Relaxed point defects in Bi3InO6 (R-3)

Each is one defect in a periodic cell, named by the atoms that it adds and removes. Nearby atoms may have rearranged, and its site needn't be the most stable one. Unless it was free, the lattice is the bulk crystal's, which may come from another functional.

In in place of one O atom (Bi18In7O35, charge -3), loosely relaxed in r2SCAN:
60
Lattice="5.1638 -8.9439 0 -5.1638 -8.9439 0 0 0 -10.7482" pbc="T T T"
O 1.83 -12.453 -10.196
O -1.452 -12.893 -10.122
O -0.603 -10.049 -10.064
O 3.471 -8.726 -9.655
O -4.168 -7.587 -9.574
Bi -2.561 -5.493 -9.365
Bi 0.825 -8.323 -9.29
Bi 1.544 -3.992 -9.315
O 0.742 -1.618 -9.337
Bi -0.965 -15.58 -9.137
In -0.006 -11.847 -8.96
Bi 3.499 -10.954 -8.751
O 1.546 -6.139 -8.706
O -0.825 -4.345 -8.671
Bi -2.663 -9.359 -8.57
O -0.985 -7.475 -8.309
O 1.392 -10.511 -8.076
O 0.693 -13.609 -7.939
O -1.728 -11.257 -7.767
In -0.062 -5.896 -7.208
O 3.71 -10.795 -6.597
O -3.25 -9.355 -6.469
In 3.491 -7.386 -6.482
O 0.844 -4.263 -6.22
O -1.842 -5.52 -5.981
Bi 1.865 -9.639 -5.913
Bi 0.901 -14.182 -5.822
Bi -2.489 -11.321 -5.682
O 0.522 -7.029 -5.433
O -0.879 -13.07 -5.093
In -5.064 -8.938 -5.136
Bi -1.039 -3.574 -5.07
Bi -1.518 -7.832 -4.927
O 1.766 -12.55 -4.69
Bi 2.133 -5.618 -4.652
O -0.998 -10.11 -4.545
O 0.716 -1.815 -4.262
O 3.229 -9.346 -4.056
O -3.751 -7.491 -4.129
In 0.044 -11.837 -3.616
O -0.381 -4.299 -2.928
O -1.268 -7.397 -2.846
O 1.863 -6.787 -2.728
O -1.664 -11.899 -2.227
Bi 0.914 -2.595 -2.202
O 0.604 -13.587 -2.133
O 1.03 -10.648 -2.127
Bi 2.689 -8.737 -2.11
Bi -3.561 -7.11 -2.056
O -0.529 -16.681 -1.651
In 0.042 -6.048 -1.723
Bi 2.492 -12.463 -1.535
Bi -0.911 -9.614 -1.434
Bi -1.483 -13.855 -1.316
O -3.303 -9.236 -1.32
O -0.91 -1.771 -1.198
O -1.81 -5.483 -0.676
O 0.296 -7.821 -0.576
O 1.284 -4.577 -0.638
In 0.091 -0.202 -0.086

In in place of one O atom (Bi18In7O35, charge +2, atomic moments summing to 0.8 μB), loosely relaxed in r2SCAN:
60
Lattice="5.1638 -8.9439 0 -5.1638 -8.9439 0 0 0 -10.7482" pbc="T T T"
In -4.968 -9.026 -10.569
O 0.766 -16.007 -9.957
O -1.346 -13.275 -9.978
O 1.788 -12.513 -10
O -0.732 -10.201 -9.995
Bi 0.964 -8.327 -9.427
Bi -2.591 -5.497 -9.28
O 0.784 -1.678 -9.283
O 3.705 -8.729 -9.212
Bi 1.516 -4.093 -9.198
In 0.03 -11.944 -8.878
Bi -0.855 -15.486 -8.595
Bi 3.645 -10.868 -8.578
O 1.582 -6.308 -8.632
O -0.688 -4.455 -8.541
Bi -2.496 -9.46 -8.445
O -0.818 -7.754 -8.348
O 1.387 -10.509 -7.902
O 0.622 -13.749 -7.823
O -1.703 -11.359 -7.688
In -0.069 -6.068 -7.181
O -0.043 -16.133 -6.664
O 3.971 -10.473 -6.499
O -3.139 -9.438 -6.346
O -1.862 -5.939 -5.975
O 1.069 -4.582 -5.952
Bi 1.644 -9.965 -5.786
Bi 0.937 -14.399 -5.731
Bi -2.327 -11.491 -5.609
O 0.632 -7.413 -5.609
In -5.072 -8.96 -5.493
Bi 2.372 -6.166 -5.049
Bi -0.89 -3.51 -5.027
O -0.971 -13.314 -4.9
O -0.528 -10.431 -4.894
Bi -1.612 -7.84 -4.914
O 1.955 -11.898 -4.779
O 3.4 -8.506 -4.438
O -3.89 -7.527 -4.167
O 0.366 -1.791 -4.229
In 0.138 -12.003 -3.56
O 1.712 -6.091 -2.986
O -1.393 -6.999 -2.908
O -0.631 -3.967 -2.833
Bi 1.416 -8.448 -2.637
In 4.241 -8.245 -2.488
O 0.868 -13.51 -2.207
Bi 0.817 -2.386 -2.19
O -1.632 -11.867 -2.149
O 0.942 -10.636 -1.981
Bi -3.405 -6.842 -2.033
In -0.083 -5.747 -1.717
Bi -1.637 -13.831 -1.28
Bi 2.463 -12.254 -1.326
O 4.335 -10.212 -1.337
Bi -1.16 -9.824 -1.293
O -3.351 -9.113 -1.242
O 0.407 -7.715 -0.806
O -1.903 -5.449 -0.614
O 1.345 -4.538 -0.589

In in place of one O atom (Bi18In7O35, charge +4, atomic moments summing to 0.7 μB), loosely relaxed in r2SCAN:
60
Lattice="5.1638 -8.9439 0 -5.1638 -8.9439 0 0 0 -10.7482" pbc="T T T"
In 0.027 -0.057 -10.667
O -1.106 -13.214 -10.224
O -0.712 -10.055 -10.105
O 2.019 -12.046 -9.956
O -3.97 -7.388 -9.689
Bi 0.702 -8.335 -9.511
O 0.717 -1.655 -9.365
Bi -0.589 -15.133 -9.256
O 3.429 -8.999 -9.255
Bi -2.292 -5.628 -9.321
Bi 1.563 -4.082 -9.319
In 0.064 -11.764 -8.971
O -1.004 -7.351 -8.557
O 1.833 -6.29 -8.573
O -0.46 -4.534 -8.591
Bi -2.706 -9.452 -8.535
Bi 3.522 -10.985 -8.417
O 0.468 -13.636 -7.964
O -1.747 -11.319 -7.818
O 1.366 -10.551 -7.66
In 3.065 -7.845 -7.43
In 0.132 -6.1 -7.154
O 3.771 -9.648 -6.471
O -3.274 -9.41 -6.347
O 1.226 -7.786 -6.214
Bi 0.88 -14.174 -5.869
O -1.627 -5.813 -5.824
Bi -2.417 -11.46 -5.736
O 1.022 -4.788 -5.681
Bi 1.479 -10.054 -5.584
O 1.65 -12.364 -5.015
In -5.049 -9.042 -5.046
Bi -1.732 -7.828 -4.954
Bi -0.784 -3.787 -4.961
O -0.675 -10.443 -4.909
O -0.956 -13.454 -4.848
Bi 2.592 -6.256 -4.82
O -3.765 -7.482 -4.316
O 0.635 -1.943 -4.217
O 3.681 -8.167 -3.954
In 0.022 -12.026 -3.527
O -1.455 -7.253 -2.87
O 1.765 -6.394 -2.881
O -0.547 -4.17 -2.909
O -1.777 -11.71 -2.287
O 1.012 -10.598 -2.211
O 0.71 -13.471 -2.079
Bi 0.842 -2.319 -2.091
Bi 2.743 -8.462 -2.025
Bi -3.498 -6.962 -2.049
In -0.052 -5.933 -1.779
Bi -1.663 -13.802 -1.526
Bi -0.945 -9.628 -1.522
Bi 2.419 -12.22 -1.352
O 4.143 -10.204 -1.375
O -3.492 -9.14 -1.402
O -0.976 -16.184 -0.799
O 0.384 -7.78 -0.76
O -1.924 -5.603 -0.676
O 1.335 -4.625 -0.631

In in place of one O atom (Bi18In7O35, charge -2, atomic moments summing to 0.7 μB), loosely relaxed in r2SCAN:
60
Lattice="5.1638 -8.9439 0 -5.1638 -8.9439 0 0 0 -10.7482" pbc="T T T"
O 1.865 -12.433 -10.183
O -1.434 -12.909 -10.093
O -0.544 -10.065 -10.061
O 3.567 -8.791 -9.582
O -4.066 -7.663 -9.566
Bi -2.492 -5.473 -9.408
O 0.828 -1.694 -9.406
Bi 0.849 -8.349 -9.298
Bi 1.583 -4.021 -9.259
Bi -0.762 -15.536 -9.135
In 0.031 -11.856 -8.952
Bi 3.56 -10.878 -8.672
O -0.749 -4.425 -8.672
Bi -2.644 -9.373 -8.579
O 1.703 -6.212 -8.442
O -0.933 -7.52 -8.305
O 0.645 -13.694 -7.984
O 1.437 -10.542 -8.014
O -1.694 -11.278 -7.742
In -0.087 -5.926 -7.167
In 3.189 -7.259 -6.656
O 3.836 -10.566 -6.51
O -3.383 -9.375 -6.512
O 0.782 -4.278 -6.149
Bi 1.824 -9.617 -5.876
O -1.873 -5.565 -5.932
Bi 0.866 -14.204 -5.832
Bi -2.499 -11.328 -5.699
O 0.496 -7.08 -5.399
In 0.029 -0.077 -5.21
O -0.956 -13.122 -5.069
Bi -1.044 -3.577 -5.031
Bi -1.552 -7.836 -4.944
O 1.686 -12.499 -4.821
O -0.987 -10.129 -4.618
Bi 2.109 -5.565 -4.602
O -3.892 -7.534 -4.201
O 0.641 -1.866 -4.243
O 3.288 -9.089 -4.124
In 0.017 -11.852 -3.632
O -0.4 -4.308 -2.952
O -1.309 -7.406 -2.87
O 1.875 -6.734 -2.678
O 0.605 -13.557 -2.174
O -1.665 -11.872 -2.212
O 1.03 -10.615 -2.196
Bi 0.916 -2.593 -2.198
Bi 2.71 -8.686 -2.122
Bi -3.603 -7.123 -2.126
In 0.023 -6.045 -1.72
O -0.554 -16.644 -1.572
Bi 2.47 -12.431 -1.536
Bi -0.898 -9.611 -1.439
O -3.332 -9.242 -1.402
Bi -1.494 -13.834 -1.304
O -0.916 -1.741 -1.256
O -1.827 -5.474 -0.717
O 0.276 -7.808 -0.567
O 1.297 -4.632 -0.572
In 0.117 -0.235 -0.101

In in place of one Bi atom (Bi17In7O36, charge -2), loosely relaxed in r2SCAN:
60
Lattice="5.1638 -8.9439 0 -5.1638 -8.9439 0 0 0 -10.7482" pbc="T T T"
In 5.134 -8.97 -10.733
O -1.488 -12.739 -10.168
O 1.803 -12.404 -10.103
O -0.37 -10.058 -10.039
O 3.294 -8.947 -9.591
O -3.941 -7.738 -9.502
Bi 0.913 -8.253 -9.298
Bi -2.498 -5.576 -9.326
Bi 1.598 -4.027 -9.288
O 0.631 -1.574 -9.324
In 0.008 -11.894 -8.892
In -0.833 -15.497 -8.73
Bi 3.54 -10.878 -8.595
Bi -2.727 -9.329 -8.597
O -1.087 -7.377 -8.464
O 1.615 -6.111 -8.526
O -0.809 -4.436 -8.477
O 0.675 -13.635 -7.812
O 1.303 -10.525 -7.802
O -1.833 -11.622 -7.723
In -0.037 -5.967 -7.157
O -0.521 -15.998 -6.467
O 3.818 -10.219 -6.527
O -3.324 -9.374 -6.498
Bi 0.79 -14.289 -5.801
O 0.709 -7.514 -5.79
O 1.015 -4.549 -5.839
Bi -2.422 -11.503 -5.705
Bi 1.617 -10.026 -5.721
O -1.679 -5.806 -5.718
In -0.008 -17.834 -5.426
O -1.008 -13.276 -4.976
O -0.646 -10.387 -4.955
Bi -1.581 -7.865 -4.963
Bi 2.467 -6.404 -5.028
Bi -0.849 -3.627 -5.025
O 1.757 -12.076 -4.895
O 3.321 -8.432 -4.271
O -3.797 -7.65 -4.215
O 0.345 -1.764 -4.247
In 0.034 -11.956 -3.58
O -0.479 -4.19 -2.974
O -1.267 -7.37 -2.875
O 1.865 -6.459 -2.898
O 0.682 -13.514 -2.192
O -1.664 -11.791 -2.244
O 1.003 -10.543 -2.217
Bi 2.733 -8.485 -2.187
Bi 0.823 -2.328 -2.209
Bi -3.572 -7.132 -2.142
In 0.027 -5.965 -1.78
O -0.609 -16.448 -1.509
Bi 2.451 -12.399 -1.407
Bi -0.797 -9.632 -1.357
O -3.487 -9.214 -1.423
Bi -1.577 -13.764 -1.278
O 4.179 -10.431 -1.336
O 0.537 -7.782 -0.655
O -1.779 -5.445 -0.66
O 1.323 -4.598 -0.656

In in place of one Bi atom (Bi17In7O36, charge -1, atomic moments summing to 0.8 μB), loosely relaxed in r2SCAN:
60
Lattice="5.1638 -8.9439 0 -5.1638 -8.9439 0 0 0 -10.7482" pbc="T T T"
In -0.022 -17.835 -10.728
O -1.372 -13.128 -10.113
O 1.817 -12.428 -10.085
O -0.391 -10.106 -10.088
O 3.451 -8.731 -9.366
O -4.093 -7.611 -9.367
Bi 0.863 -8.295 -9.314
Bi -2.463 -5.532 -9.317
Bi 1.663 -4.076 -9.322
O 0.663 -1.532 -9.349
In 0 -11.93 -8.937
In -0.867 -15.632 -8.57
Bi 3.602 -10.824 -8.594
Bi -2.783 -9.311 -8.58
O -0.993 -7.328 -8.519
O 1.787 -6.118 -8.489
O -0.732 -4.394 -8.495
O 0.439 -13.774 -7.874
O -1.854 -11.522 -7.817
O 1.317 -10.572 -7.837
In 0.016 -5.944 -7.171
O -0.561 -16.049 -6.46
O 3.854 -10.301 -6.51
O -3.344 -9.384 -6.501
Bi 0.762 -14.289 -5.825
Bi -2.417 -11.502 -5.757
Bi 1.598 -10.059 -5.758
O 0.704 -7.52 -5.814
O -1.67 -5.787 -5.765
O 1.022 -4.563 -5.803
In 5.149 -8.924 -5.39
O -1.016 -13.281 -4.975
O 1.714 -12.112 -4.959
O -0.656 -10.386 -4.993
Bi -1.581 -7.837 -4.989
Bi 2.446 -6.423 -5.015
Bi -0.835 -3.641 -4.996
O 3.313 -8.473 -4.258
O -3.817 -7.622 -4.246
O 0.412 -1.782 -4.219
In 0.021 -11.935 -3.594
O -1.286 -7.339 -2.9
O 1.829 -6.477 -2.907
O -0.498 -4.157 -2.916
O 1.015 -10.518 -2.26
O 0.687 -13.489 -2.211
O -1.674 -11.75 -2.225
Bi 2.725 -8.496 -2.181
Bi -3.578 -7.087 -2.172
Bi 0.815 -2.304 -2.155
In 0.012 -5.963 -1.78
O -0.633 -16.368 -1.483
Bi -1.589 -13.803 -1.397
Bi 2.446 -12.387 -1.401
Bi -0.807 -9.604 -1.403
O -3.479 -9.148 -1.369
O 4.155 -10.359 -1.293
O 0.503 -7.782 -0.653
O -1.809 -5.459 -0.654
O 1.34 -4.614 -0.679
